Relaxed surfaces of Hf3Zr2Ge3 (Cmcm)

Miller indices refer to the conventional cell with roughly a = 13.9 Å, b = 8.0 Å, c = 5.6 Å. A slab's termination, or an adsorbate's site, needn't be the most stable one. Unless it was free, the lattice is the bulk crystal's, which may come from another functional.

A (001) slab (12 Ge, 12 Hf and 8 Zr atoms), relaxed in RPBE with the first 16 atoms held:
32
Lattice="8.0795 0 0 -4.0112 7.0134 0 0 0 24.8633" pbc="T T F"
Hf 3.999 2.388 6.315
Hf 0.088 4.657 6.315
Ge 4.889 0.004 7.457
Ge -2.424 4.246 7.457
Ge 1.589 2.739 7.564
Hf 3.036 5.233 7.817
Zr 7.086 1.714 7.855
Zr -2.031 7.002 7.855
Hf 4.053 2.336 9.068
Hf 0.016 4.678 9.068
Ge 3.144 0.004 10.477
Hf 1.038 1.789 10.477
Ge -1.557 2.731 10.477
Ge 2.477 4.271 10.477
Zr 5.072 5.246 10.477
Zr 2.036 7.007 10.477
Hf 4.053 2.332 11.902
Hf 0.012 4.676 11.902
Zr 2.014 0.001 13.241
Zr -0.999 1.748 13.241
Hf 3.033 5.228 13.238
Ge 1.598 2.755 13.285
Ge 5.632 4.259 13.298
Ge 0.902 7.003 13.298
Hf 4.06 2.322 14.904
Hf 0 4.677 14.904
Hf 1.028 1.772 15.893
Zr 5.062 5.249 15.924
Zr 2.044 7 15.924
Ge 3.101 0.004 16.148
Ge -1.536 2.694 16.148
Ge 2.485 4.283 16.123

A (001) slab (12 Ge, 12 Hf and 8 Zr atoms), relaxed in RPBE with the first 16 atoms held:
32
Lattice="8.0795 0 0 -4.0112 7.0134 0 0 0 24.8633" pbc="T T F"
Ge 3.104 0.01 6.195
Ge -1.532 2.699 6.195
Ge 2.49 4.292 6.214
Hf 1.04 1.792 6.447
Zr 5.074 5.242 6.421
Zr 2.031 7.007 6.421
Hf 4.062 2.329 7.457
Hf 0.005 4.683 7.457
Zr 2.033 0.007 9.068
Zr -1.003 1.768 9.068
Ge 1.591 2.743 9.068
Ge 5.625 4.283 9.068
Hf 3.03 5.224 9.068
Ge 0.925 7.009 9.068
Hf 4.053 2.336 10.477
Hf 0.016 4.678 10.477
Hf 1.031 1.778 11.836
Ge 3.156 0.005 11.857
Ge -1.563 2.742 11.857
Ge 2.47 4.258 11.884
Zr 5.064 5.259 11.864
Zr 2.051 7.006 11.864
Hf 4.071 2.32 13.324
Hf -0.007 4.686 13.324
Zr 7.081 1.694 14.479
Zr -2.045 6.987 14.479
Hf 3.02 5.206 14.578
Ge 1.571 2.709 14.712
Ge 4.871 0.009 14.957
Ge -2.411 4.233 14.957
Hf 3.926 2.438 16.071
Hf 0.167 4.619 16.071

A (001) slab with H added as an adsorbate (12 Ge, 1 H, 12 Hf and 8 Zr atoms), relaxed in RPBE with the first 16 atoms held:
33
Lattice="8.0795 0 0 -4.0112 7.0134 0 0 0 24.8633" pbc="T T F"
Ge 3.104 0.01 6.195
Ge -1.532 2.699 6.195
Ge 2.49 4.292 6.214
Hf 1.04 1.792 6.447
Zr 5.074 5.242 6.421
Zr 2.031 7.007 6.421
Hf 4.062 2.329 7.457
Hf 0.005 4.683 7.457
Zr 2.033 0.007 9.068
Zr -1.003 1.768 9.068
Ge 1.591 2.743 9.068
Ge 5.625 4.283 9.068
Hf 3.03 5.224 9.068
Ge 0.925 7.009 9.068
Hf 4.053 2.336 10.477
Hf 0.016 4.678 10.477
Hf 1.029 1.775 11.838
Ge 3.153 0.003 11.865
Ge -1.563 2.738 11.865
Ge 2.468 4.255 11.89
Zr 5.066 5.248 11.867
Zr 2.04 7.003 11.867
Hf 4.067 2.325 13.316
Hf -0.001 4.685 13.316
Zr 7.088 1.691 14.496
Zr -2.051 6.993 14.496
Hf 3.051 5.259 14.571
Ge 1.583 2.729 14.699
Ge 4.86 0.019 14.935
Ge -2.397 4.229 14.935
H 4.048 6.978 15.252
Hf 3.93 2.453 16.061
Hf 0.178 4.63 16.06

A (001) slab with H added as an adsorbate (12 Ge, 1 H, 12 Hf and 8 Zr atoms), relaxed in RPBE with the first 16 atoms held:
33
Lattice="8.0795 0 0 -4.0112 7.0134 0 0 0 24.8633" pbc="T T F"
Hf 3.999 2.388 6.315
Hf 0.088 4.657 6.315
Ge 4.889 0.004 7.457
Ge -2.424 4.246 7.457
Ge 1.589 2.739 7.564
Hf 3.036 5.233 7.817
Zr 7.086 1.714 7.855
Zr -2.031 7.002 7.855
Hf 4.053 2.336 9.068
Hf 0.016 4.678 9.068
Ge 3.144 0.004 10.477
Hf 1.038 1.789 10.477
Ge -1.557 2.731 10.477
Ge 2.477 4.271 10.477
Zr 5.072 5.246 10.477
Zr 2.036 7.007 10.477
Hf 4.053 2.333 11.908
Hf 0.013 4.677 11.908
Zr 2.015 0.001 13.22
Zr -0.999 1.749 13.22
Hf 3.037 5.235 13.224
Ge 1.598 2.754 13.297
Ge 5.632 4.262 13.312
Ge 0.904 7.005 13.312
Hf 4.049 2.332 14.92
Hf 0.013 4.673 14.92
Hf 0.977 1.684 15.885
Zr 5.035 5.306 15.932
Zr 2.105 7.005 15.932
Ge 3.139 0.001 16.124
Ge -1.558 2.726 16.124
Ge 2.473 4.264 16.123
H 0.011 0.021 16.702

A (001) slab with OH added as an adsorbate (12 Ge, 1 H, 12 Hf, 1 O and 8 Zr atoms), relaxed in RPBE with the first 16 atoms held:
34
Lattice="8.0795 0 0 -4.0112 7.0134 0 0 0 24.8633" pbc="T T F"
Ge 3.104 0.01 6.195
Ge -1.532 2.699 6.195
Ge 2.49 4.292 6.214
Hf 1.04 1.792 6.447
Zr 5.074 5.242 6.421
Zr 2.031 7.007 6.421
Hf 4.062 2.329 7.457
Hf 0.005 4.683 7.457
Zr 2.033 0.007 9.068
Zr -1.003 1.768 9.068
Ge 1.591 2.743 9.068
Ge 5.625 4.283 9.068
Hf 3.03 5.224 9.068
Ge 0.925 7.009 9.068
Hf 4.053 2.336 10.477
Hf 0.016 4.678 10.477
Hf 1.027 1.771 11.836
Ge 3.151 0.004 11.862
Ge -1.561 2.737 11.862
Ge 2.469 4.257 11.888
Zr 5.066 5.251 11.885
Zr 2.043 7.005 11.885
Hf 4.073 2.324 13.306
Hf -0.005 4.69 13.306
Zr 7.083 1.689 14.512
Zr -2.051 6.987 14.511
Ge 1.589 2.739 14.626
Hf 3.041 5.242 14.604
Ge 4.804 0.026 14.956
Ge -2.363 4.182 14.957
O 4.036 6.958 15.649
Hf 3.881 2.483 16.054
Hf 0.229 4.602 16.054
H 4.009 6.91 16.618

A (001) slab with OH added as an adsorbate (12 Ge, 1 H, 12 Hf, 1 O and 8 Zr atoms), relaxed in RPBE with the first 16 atoms held:
34
Lattice="8.0795 0 0 -4.0112 7.0134 0 0 0 24.8633" pbc="T T F"
Ge 3.104 0.01 6.195
Ge -1.532 2.699 6.195
Ge 2.49 4.292 6.214
Hf 1.04 1.792 6.447
Zr 5.074 5.242 6.421
Zr 2.031 7.007 6.421
Hf 4.062 2.329 7.457
Hf 0.005 4.683 7.457
Zr 2.033 0.007 9.068
Zr -1.003 1.768 9.068
Ge 1.591 2.743 9.068
Ge 5.625 4.283 9.068
Hf 3.03 5.224 9.068
Ge 0.925 7.009 9.068
Hf 4.053 2.336 10.477
Hf 0.016 4.678 10.477
Ge 3.155 0.005 11.867
Hf 1.036 1.795 11.862
Ge -1.56 2.743 11.867
Ge 2.472 4.264 11.887
Zr -3.005 5.256 11.869
Zr 2.044 7.005 11.869
Hf 4.064 2.323 13.328
Hf 0.001 4.688 13.312
Zr 7.088 1.706 14.488
Hf 3.029 5.219 14.547
Zr -2.034 7.004 14.491
Ge 1.569 2.754 14.832
Ge -2.41 4.251 14.96
Ge 0.885 6.989 14.96
Hf 3.996 2.377 16.059
Hf 0.097 4.654 16.285
O 0.088 4.629 18.233
H 0.421 4.673 19.135

A (312) slab (24 Ge, 24 Hf and 16 Zr atoms), relaxed in RPBE:
64
Lattice="9.8511 0 0 0.0468 14.0268 0 0 0 23.2196" pbc="T T F"
Ge 8.269 14.023 7.605
Zr 3.367 1.732 7.842
Ge 7.604 4.262 7.837
Ge 7.612 9.72 7.822
Hf 3.389 12.233 7.892
Hf 9.586 2.352 8.069
Hf 4.803 4.563 8.086
Hf 4.81 9.411 8.083
Hf 9.593 11.636 8.074
Ge 2.001 4.193 8.242
Ge 2.027 9.796 8.251
Zr 7.391 6.988 8.367
Zr 2.274 6.99 8.512
Ge 1.385 14.002 8.626
Hf 6.494 1.78 8.777
Zr 6.499 12.24 8.762
Ge 4.89 6.992 9.659
Hf 9.759 5.197 9.838
Zr 9.783 8.774 9.85
Ge 4.38 2.729 10.261
Ge 4.41 11.242 10.283
Hf 1.517 2.269 10.386
Hf 6.482 9.272 10.444
Hf 1.538 11.712 10.393
Hf 6.459 4.703 10.456
Zr 4.075 13.998 10.486
Zr 8.884 14.011 10.53
Ge 8.561 2.744 10.726
Ge 8.57 11.252 10.72
Zr 3.17 5.211 11.01
Hf 3.192 8.785 10.991
Ge 8.081 6.982 11.161
Ge 1.575 14.01 12.058
Zr 6.439 1.754 12.21
Hf 6.463 12.207 12.228
Ge 1.047 4.222 12.493
Ge 1.086 9.74 12.5
Zr 0.771 6.981 12.69
Zr 5.581 6.993 12.733
Hf 3.15 2.262 12.764
Hf 8.092 4.696 12.834
Hf 8.118 9.28 12.827
Hf 3.173 11.719 12.776
Ge 5.246 9.75 12.936
Ge 5.229 4.236 12.959
Hf 9.701 1.768 13.382
Zr 9.724 12.218 13.37
Ge 4.766 14 13.561
Hf 3.115 5.185 14.443
Zr 3.157 8.752 14.457
Ge 8.27 6.99 14.593
Zr 7.382 14.002 14.707
Zr 2.264 14.004 14.852
Ge 7.608 2.772 14.977
Ge 7.629 11.196 14.969
Hf 4.806 2.402 15.134
Hf 0.063 9.356 15.146
Hf 4.846 11.581 15.137
Hf 0.022 4.613 15.151
Hf 6.267 8.758 15.328
Ge 2.004 2.703 15.383
Zr 6.242 5.233 15.378
Ge 2.044 11.272 15.397
Ge 1.387 6.969 15.615

A (312) slab with H added as an adsorbate (24 Ge, 1 H, 24 Hf and 16 Zr atoms), relaxed in RPBE with the first 32 atoms held:
65
Lattice="9.8511 0 0 0.0468 14.0268 0 0 0 23.2196" pbc="T T F"
Ge 8.269 14.023 6.355
Zr 3.367 1.732 6.592
Ge 7.604 4.262 6.587
Ge 7.612 9.72 6.572
Hf 3.389 12.233 6.642
Hf 9.586 2.352 6.819
Hf 4.803 4.563 6.836
Hf 4.81 9.411 6.833
Hf 9.593 11.636 6.824
Ge 2.001 4.193 6.992
Ge 2.027 9.796 7.001
Zr 7.391 6.988 7.117
Zr 2.274 6.99 7.262
Ge 1.385 14.002 7.376
Hf 6.494 1.78 7.527
Zr 6.499 12.24 7.512
Ge 4.89 6.992 8.409
Hf 9.759 5.197 8.588
Zr 9.783 8.774 8.6
Ge 4.38 2.729 9.011
Ge 4.41 11.242 9.033
Hf 1.517 2.269 9.136
Hf 1.538 11.712 9.143
Hf 6.459 4.703 9.206
Hf 6.482 9.272 9.194
Zr 4.075 13.998 9.236
Zr 8.884 14.011 9.28
Ge 8.561 2.744 9.476
Ge 8.57 11.252 9.47
Hf 3.192 8.785 9.741
Zr 3.17 5.211 9.76
Ge 8.081 6.982 9.911
Ge 1.578 14.007 10.804
Zr 6.44 1.744 10.956
Hf 6.467 12.202 10.979
Ge 1.087 9.743 11.247
Ge 1.052 4.223 11.253
Zr 0.771 6.986 11.415
Hf 3.148 2.259 11.521
Zr 5.576 6.989 11.48
Hf 3.173 11.71 11.525
Hf 8.094 4.697 11.581
Hf 8.12 9.282 11.577
Ge 5.229 4.228 11.696
Ge 5.249 9.746 11.684
Hf 9.702 1.759 12.13
Zr 9.723 12.22 12.115
Ge 4.769 13.988 12.296
Hf 3.117 5.154 13.226
Zr 3.157 8.746 13.199
Ge 8.314 7.001 13.35
Zr 7.366 14.003 13.459
Zr 2.284 13.994 13.599
Ge 7.605 2.762 13.72
Ge 7.636 11.197 13.722
Hf 4.789 2.394 13.887
Hf 0.017 4.607 13.894
Hf 0.074 9.375 13.886
Hf 4.854 11.581 13.881
Ge 1.96 2.664 14.123
Zr 6.283 5.235 14.093
Hf 6.271 8.756 14.069
Ge 2.059 11.268 14.155
Ge 1.378 6.965 14.343
H 4.487 4.328 14.68

A (312) slab with H added as an adsorbate (24 Ge, 1 H, 24 Hf and 16 Zr atoms), relaxed in RPBE with the first 32 atoms held:
65
Lattice="9.8511 0 0 0.0468 14.0268 0 0 0 23.2196" pbc="T T F"
Ge 8.269 14.023 6.355
Zr 3.367 1.732 6.592
Ge 7.604 4.262 6.587
Ge 7.612 9.72 6.572
Hf 3.389 12.233 6.642
Hf 9.586 2.352 6.819
Hf 4.803 4.563 6.836
Hf 4.81 9.411 6.833
Hf 9.593 11.636 6.824
Ge 2.001 4.193 6.992
Ge 2.027 9.796 7.001
Zr 7.391 6.988 7.117
Zr 2.274 6.99 7.262
Ge 1.385 14.002 7.376
Hf 6.494 1.78 7.527
Zr 6.499 12.24 7.512
Ge 4.89 6.992 8.409
Hf 9.759 5.197 8.588
Zr 9.783 8.774 8.6
Ge 4.38 2.729 9.011
Ge 4.41 11.242 9.033
Hf 1.517 2.269 9.136
Hf 1.538 11.712 9.143
Hf 6.459 4.703 9.206
Hf 6.482 9.272 9.194
Zr 4.075 13.998 9.236
Zr 8.884 14.011 9.28
Ge 8.561 2.744 9.476
Ge 8.57 11.252 9.47
Hf 3.192 8.785 9.741
Zr 3.17 5.211 9.76
Ge 8.081 6.982 9.911
Ge 1.57 14.009 10.816
Zr 6.439 1.756 10.974
Hf 6.463 12.205 10.989
Ge 1.047 4.219 11.241
Ge 1.087 9.744 11.247
Zr 0.772 6.983 11.412
Hf 3.152 2.261 11.514
Zr 5.582 6.994 11.457
Hf 3.177 11.718 11.526
Hf 8.096 4.681 11.571
Hf 8.124 9.297 11.561
Ge 5.243 4.247 11.739
Ge 5.264 9.739 11.718
Hf 9.696 1.769 12.144
Zr 9.716 12.217 12.134
Ge 4.765 13.998 12.325
Hf 3.086 5.197 13.157
Zr 3.129 8.736 13.172
Ge 8.329 6.987 13.269
Zr 7.369 14.001 13.494
Zr 2.258 14.003 13.61
Ge 7.583 2.798 13.734
Ge 7.607 11.168 13.732
Hf 4.81 2.401 13.888
Hf 0.016 4.595 13.894
Hf 0.051 9.372 13.891
Hf 4.847 11.575 13.892
Ge 2.016 2.711 14.134
Hf 6.264 8.602 14.132
Ge 2.05 11.262 14.142
Zr 6.228 5.405 14.179
Ge 1.357 6.97 14.343
H 6.046 7.058 15.407

A (312) slab with H added as an adsorbate (24 Ge, 1 H, 24 Hf and 16 Zr atoms), relaxed in RPBE with the first 32 atoms held:
65
Lattice="9.8511 0 0 0.0468 14.0268 0 0 0 23.2196" pbc="T T F"
Ge 8.269 14.023 6.355
Zr 3.367 1.732 6.592
Ge 7.604 4.262 6.587
Ge 7.612 9.72 6.572
Hf 3.389 12.233 6.642
Hf 9.586 2.352 6.819
Hf 4.803 4.563 6.836
Hf 4.81 9.411 6.833
Hf 9.593 11.636 6.824
Ge 2.001 4.193 6.992
Ge 2.027 9.796 7.001
Zr 7.391 6.988 7.117
Zr 2.274 6.99 7.262
Ge 1.385 14.002 7.376
Hf 6.494 1.78 7.527
Zr 6.499 12.24 7.512
Ge 4.89 6.992 8.409
Hf 9.759 5.197 8.588
Zr 9.783 8.774 8.6
Ge 4.38 2.729 9.011
Ge 4.41 11.242 9.033
Hf 1.517 2.269 9.136
Hf 1.538 11.712 9.143
Hf 6.459 4.703 9.206
Hf 6.482 9.272 9.194
Zr 4.075 13.998 9.236
Zr 8.884 14.011 9.28
Ge 8.561 2.744 9.476
Ge 8.57 11.252 9.47
Hf 3.192 8.785 9.741
Zr 3.17 5.211 9.76
Ge 8.081 6.982 9.911
Ge 1.576 14.009 10.796
Zr 6.434 1.753 10.951
Hf 6.458 12.206 10.968
Ge 1.045 4.224 11.239
Ge 1.083 9.737 11.244
Zr 0.766 6.98 11.438
Hf 3.146 2.265 11.512
Zr 5.581 6.992 11.482
Hf 3.17 11.71 11.524
Hf 8.089 4.693 11.583
Hf 8.116 9.284 11.576
Ge 5.226 4.236 11.708
Ge 5.243 9.747 11.686
Hf 9.702 1.771 12.126
Zr 9.735 12.215 12.131
Ge 4.759 13.997 12.262
Hf 3.111 5.182 13.191
Zr 3.151 8.748 13.203
H 9.53 0.006 13.322
Ge 8.277 6.99 13.359
Zr 7.343 14.001 13.432
Zr 2.328 13.999 13.6
Ge 7.6 2.768 13.723
Ge 7.624 11.198 13.716
Hf 4.797 2.387 13.875
Hf 0.023 4.598 13.889
Hf 0.066 9.366 13.886
Hf 4.842 11.592 13.877
Ge 2.007 2.691 14.14
Zr 6.241 5.233 14.123
Hf 6.261 8.757 14.076
Ge 2.053 11.277 14.157
Ge 1.373 6.967 14.357

A (312) slab with OH added as an adsorbate (24 Ge, 1 H, 24 Hf, 1 O and 16 Zr atoms), relaxed in RPBE with the first 32 atoms held:
66
Lattice="9.8511 0 0 0.0468 14.0268 0 0 0 23.2196" pbc="T T F"
Ge 8.269 14.023 6.355
Zr 3.367 1.732 6.592
Ge 7.604 4.262 6.587
Ge 7.612 9.72 6.572
Hf 3.389 12.233 6.642
Hf 9.586 2.352 6.819
Hf 4.803 4.563 6.836
Hf 4.81 9.411 6.833
Hf 9.593 11.636 6.824
Ge 2.001 4.193 6.992
Ge 2.027 9.796 7.001
Zr 7.391 6.988 7.117
Zr 2.274 6.99 7.262
Ge 1.385 14.002 7.376
Hf 6.494 1.78 7.527
Zr 6.499 12.24 7.512
Ge 4.89 6.992 8.409
Hf 9.759 5.197 8.588
Zr 9.783 8.774 8.6
Ge 4.38 2.729 9.011
Ge 4.41 11.242 9.033
Hf 1.517 2.269 9.136
Hf 1.538 11.712 9.143
Hf 6.459 4.703 9.206
Hf 6.482 9.272 9.194
Zr 4.075 13.998 9.236
Zr 8.884 14.011 9.28
Ge 8.561 2.744 9.476
Ge 8.57 11.252 9.47
Hf 3.192 8.785 9.741
Zr 3.17 5.211 9.76
Ge 8.081 6.982 9.911
Ge 1.567 14.009 10.819
Zr 6.438 1.752 10.971
Hf 6.463 12.209 10.988
Ge 1.045 4.218 11.239
Ge 1.085 9.745 11.243
Zr 0.766 6.982 11.421
Hf 3.153 2.26 11.513
Zr 5.587 6.992 11.458
Hf 3.18 11.719 11.523
Hf 8.095 4.671 11.566
Hf 8.125 9.307 11.557
Ge 5.248 4.249 11.743
Ge 5.272 9.735 11.724
Hf 9.693 1.773 12.149
Zr 9.716 12.212 12.139
Ge 4.766 13.998 12.334
Hf 3.074 5.183 13.144
Zr 3.116 8.742 13.147
Ge 8.281 6.99 13.232
Zr 7.368 14 13.497
Zr 2.258 14.002 13.61
Ge 7.579 2.796 13.739
Ge 7.605 11.169 13.736
Hf 4.803 2.41 13.889
Hf 9.85 4.626 13.894
Hf 0.041 9.342 13.89
Hf 4.844 11.57 13.892
Ge 1.996 2.712 14.126
Ge 2.039 11.256 14.133
Zr 6.201 5.404 14.216
Hf 6.229 8.598 14.184
Ge 1.408 6.968 14.362
O 5.848 7.076 15.652
H 4.977 7.1 16.087

A (312) slab with OH added as an adsorbate (24 Ge, 1 H, 24 Hf, 1 O and 16 Zr atoms), relaxed in RPBE with the first 32 atoms held:
66
Lattice="9.8511 0 0 0.0468 14.0268 0 0 0 23.2196" pbc="T T F"
Ge 8.269 14.023 6.355
Zr 3.367 1.732 6.592
Ge 7.604 4.262 6.587
Ge 7.612 9.72 6.572
Hf 3.389 12.233 6.642
Hf 9.586 2.352 6.819
Hf 4.803 4.563 6.836
Hf 4.81 9.411 6.833
Hf 9.593 11.636 6.824
Ge 2.001 4.193 6.992
Ge 2.027 9.796 7.001
Zr 7.391 6.988 7.117
Zr 2.274 6.99 7.262
Ge 1.385 14.002 7.376
Hf 6.494 1.78 7.527
Zr 6.499 12.24 7.512
Ge 4.89 6.992 8.409
Hf 9.759 5.197 8.588
Zr 9.783 8.774 8.6
Ge 4.38 2.729 9.011
Ge 4.41 11.242 9.033
Hf 1.517 2.269 9.136
Hf 1.538 11.712 9.143
Hf 6.459 4.703 9.206
Hf 6.482 9.272 9.194
Zr 4.075 13.998 9.236
Zr 8.884 14.011 9.28
Ge 8.561 2.744 9.476
Ge 8.57 11.252 9.47
Hf 3.192 8.785 9.741
Zr 3.17 5.211 9.76
Ge 8.081 6.982 9.911
Ge 1.583 14.003 10.802
Zr 6.437 1.738 10.951
Hf 6.466 12.206 10.977
Ge 1.052 4.222 11.246
Ge 1.085 9.742 11.243
Zr 0.772 6.986 11.42
Hf 3.143 2.269 11.531
Zr 5.582 6.99 11.481
Hf 3.172 11.704 11.526
Hf 8.105 4.701 11.565
Hf 8.119 9.282 11.573
Ge 5.238 4.226 11.714
Ge 5.251 9.747 11.685
Hf 9.695 1.748 12.109
Zr 9.72 12.22 12.112
Ge 4.761 13.987 12.282
Hf 3.102 5.155 13.226
Zr 3.157 8.749 13.189
Ge 8.314 7.003 13.356
Zr 7.366 14.003 13.462
Zr 2.29 13.982 13.597
Ge 7.6 2.766 13.686
Ge 7.633 11.199 13.716
Hf 4.795 2.362 13.899
Hf 0.029 4.603 13.882
Hf 0.069 9.375 13.879
Hf 4.854 11.584 13.882
Ge 1.902 2.623 14.112
Zr 6.317 5.228 14.104
Hf 6.273 8.759 14.069
Ge 2.058 11.263 14.157
Ge 1.384 6.968 14.348
O 4.437 4.385 14.969
H 3.967 4.441 15.818

A (011) slab (24 Ge, 24 Hf and 16 Zr atoms), relaxed in RPBE:
64
Lattice="9.8745 0 0 0 13.9776 0 0 0 23.2476" pbc="T T F"
Ge 6.633 0 7.604
Zr 1.716 1.763 7.849
Ge 5.958 4.299 7.842
Ge 5.958 9.678 7.842
Zr 1.716 12.214 7.849
Hf 7.954 2.386 8.079
Hf 3.16 4.619 8.107
Hf 3.16 9.359 8.107
Hf 7.954 11.591 8.079
Ge 0.364 4.23 8.254
Ge 0.364 9.747 8.254
Hf 5.741 6.989 8.434
Hf 0.667 6.989 8.543
Ge 9.576 0 8.617
Zr 4.863 1.774 8.775
Zr 4.863 12.203 8.775
Ge 3.258 6.989 9.714
Zr 8.13 5.229 9.864
Zr 8.13 8.748 9.864
Ge 2.736 2.747 10.26
Ge 2.736 11.231 10.26
Hf 9.746 2.3 10.38
Hf 9.746 11.677 10.38
Hf 2.372 0 10.465
Hf 7.257 0 10.483
Hf 4.824 4.7 10.487
Hf 4.824 9.278 10.487
Ge 6.931 2.739 10.735
Ge 6.931 11.238 10.735
Zr 1.534 5.226 11.046
Zr 1.534 8.752 11.046
Ge 6.421 6.989 11.212
Ge 9.776 0 12.035
Zr 4.788 1.763 12.201
Zr 4.788 12.215 12.201
Ge 9.265 4.25 12.513
Ge 9.265 9.728 12.513
Hf 1.498 2.289 12.761
Hf 3.951 6.989 12.782
Hf 8.94 6.989 12.764
Hf 1.498 11.689 12.761
Hf 6.451 4.688 12.868
Hf 6.451 9.289 12.868
Ge 3.586 4.242 12.988
Ge 3.586 9.735 12.988
Zr 8.067 1.759 13.383
Zr 8.067 12.218 13.383
Ge 3.064 0 13.533
Zr 1.459 5.214 14.472
Zr 1.459 8.763 14.472
Ge 6.621 6.989 14.63
Hf 5.656 0 14.705
Hf 0.582 0 14.813
Ge 5.958 2.758 14.994
Ge 5.958 11.219 14.994
Hf 3.163 2.37 15.141
Hf 3.163 11.608 15.141
Hf 8.242 4.602 15.168
Hf 8.242 9.375 15.168
Ge 0.364 2.689 15.405
Zr 4.606 5.226 15.398
Zr 4.606 8.752 15.398
Ge 0.364 11.288 15.405
Ge 9.564 6.989 15.644

A (011) slab with H added as an adsorbate (24 Ge, 1 H, 24 Hf and 16 Zr atoms), relaxed in RPBE with the first 32 atoms held:
65
Lattice="9.8745 0 0 0 13.9776 0 0 0 23.2476" pbc="T T F"
Ge 6.633 0 6.354
Zr 1.716 1.763 6.599
Ge 5.958 4.299 6.592
Ge 5.958 9.678 6.592
Zr 1.716 12.214 6.599
Hf 7.954 2.386 6.829
Hf 7.954 11.591 6.829
Hf 3.16 4.619 6.857
Hf 3.16 9.359 6.857
Ge 0.364 4.23 7.004
Ge 0.364 9.747 7.004
Hf 5.741 6.989 7.184
Hf 0.667 6.989 7.293
Ge 9.576 0 7.367
Zr 4.863 1.774 7.525
Zr 4.863 12.203 7.525
Ge 3.258 6.989 8.464
Zr 8.13 5.229 8.614
Zr 8.13 8.748 8.614
Ge 2.736 2.747 9.01
Ge 2.736 11.231 9.01
Hf 9.746 2.3 9.13
Hf 9.746 11.677 9.13
Hf 2.372 0 9.215
Hf 7.257 0 9.233
Hf 4.824 4.7 9.237
Hf 4.824 9.278 9.237
Ge 6.931 2.739 9.485
Ge 6.931 11.238 9.485
Zr 1.534 5.226 9.796
Zr 1.534 8.752 9.796
Ge 6.421 6.989 9.962
Ge 9.777 13.974 10.78
Zr 4.786 1.754 10.948
Zr 4.791 12.211 10.952
Ge 9.272 4.252 11.277
Ge 9.265 9.73 11.26
Hf 1.496 2.283 11.519
Hf 3.95 6.985 11.525
Hf 8.938 6.994 11.492
Hf 1.495 11.679 11.51
Hf 6.454 4.689 11.611
Hf 6.451 9.29 11.617
Ge 3.583 4.237 11.722
Ge 3.589 9.733 11.735
Zr 8.067 1.75 12.13
Zr 8.068 12.218 12.129
Ge 3.064 13.968 12.273
Zr 1.46 8.752 13.21
Zr 1.467 5.172 13.273
Ge 6.653 6.997 13.379
Hf 5.64 13.976 13.456
Hf 0.595 13.963 13.558
Ge 5.953 2.744 13.734
Ge 5.965 11.219 13.746
Hf 3.139 2.369 13.902
Hf 8.228 4.6 13.913
Hf 8.253 9.39 13.907
Hf 3.17 11.606 13.884
Ge 0.311 2.648 14.139
Zr 4.65 5.217 14.117
Zr 4.612 8.749 14.14
Ge 0.38 11.279 14.165
Ge 9.559 6.981 14.373
H 2.877 4.289 14.724

A (011) slab with H added as an adsorbate (24 Ge, 1 H, 24 Hf and 16 Zr atoms), relaxed in RPBE with the first 32 atoms held:
65
Lattice="9.8745 0 0 0 13.9776 0 0 0 23.2476" pbc="T T F"
Ge 6.633 0 6.354
Zr 1.716 1.763 6.599
Ge 5.958 4.299 6.592
Ge 5.958 9.678 6.592
Zr 1.716 12.214 6.599
Hf 7.954 2.386 6.829
Hf 7.954 11.591 6.829
Hf 3.16 4.619 6.857
Hf 3.16 9.359 6.857
Ge 0.364 4.23 7.004
Ge 0.364 9.747 7.004
Hf 5.741 6.989 7.184
Hf 0.667 6.989 7.293
Ge 9.576 0 7.367
Zr 4.863 1.774 7.525
Zr 4.863 12.203 7.525
Ge 3.258 6.989 8.464
Zr 8.13 5.229 8.614
Zr 8.13 8.748 8.614
Ge 2.736 2.747 9.01
Ge 2.736 11.231 9.01
Hf 9.746 2.3 9.13
Hf 9.746 11.677 9.13
Hf 2.372 0 9.215
Hf 7.257 0 9.233
Hf 4.824 4.7 9.237
Hf 4.824 9.278 9.237
Ge 6.931 2.739 9.485
Ge 6.931 11.238 9.485
Zr 1.534 5.226 9.796
Zr 1.534 8.752 9.796
Ge 6.421 6.989 9.962
Ge 9.773 0 10.79
Zr 4.787 1.766 10.962
Zr 4.787 12.212 10.962
Ge 9.263 4.247 11.258
Ge 9.263 9.731 11.258
Hf 1.499 2.292 11.511
Hf 3.953 6.989 11.505
Hf 8.945 6.989 11.489
Hf 1.499 11.686 11.511
Hf 6.455 4.673 11.604
Hf 6.455 9.305 11.605
Ge 3.6 4.253 11.769
Ge 3.6 9.725 11.769
Zr 8.062 1.759 12.144
Zr 8.061 12.219 12.144
Ge 3.061 0 12.292
Zr 1.426 5.226 13.183
Zr 1.426 8.752 13.183
Ge 6.669 6.989 13.312
Hf 5.643 0.001 13.488
Hf 0.575 0 13.568
Ge 5.935 2.781 13.751
Ge 5.935 11.197 13.751
Hf 3.167 2.364 13.893
Hf 8.233 4.589 13.911
Hf 8.233 9.389 13.911
Hf 3.167 11.614 13.893
Ge 0.372 2.697 14.155
Zr 4.592 5.381 14.203
Zr 4.592 8.597 14.203
Ge 0.373 11.281 14.155
Ge 9.543 6.989 14.37
H 4.322 6.989 15.446
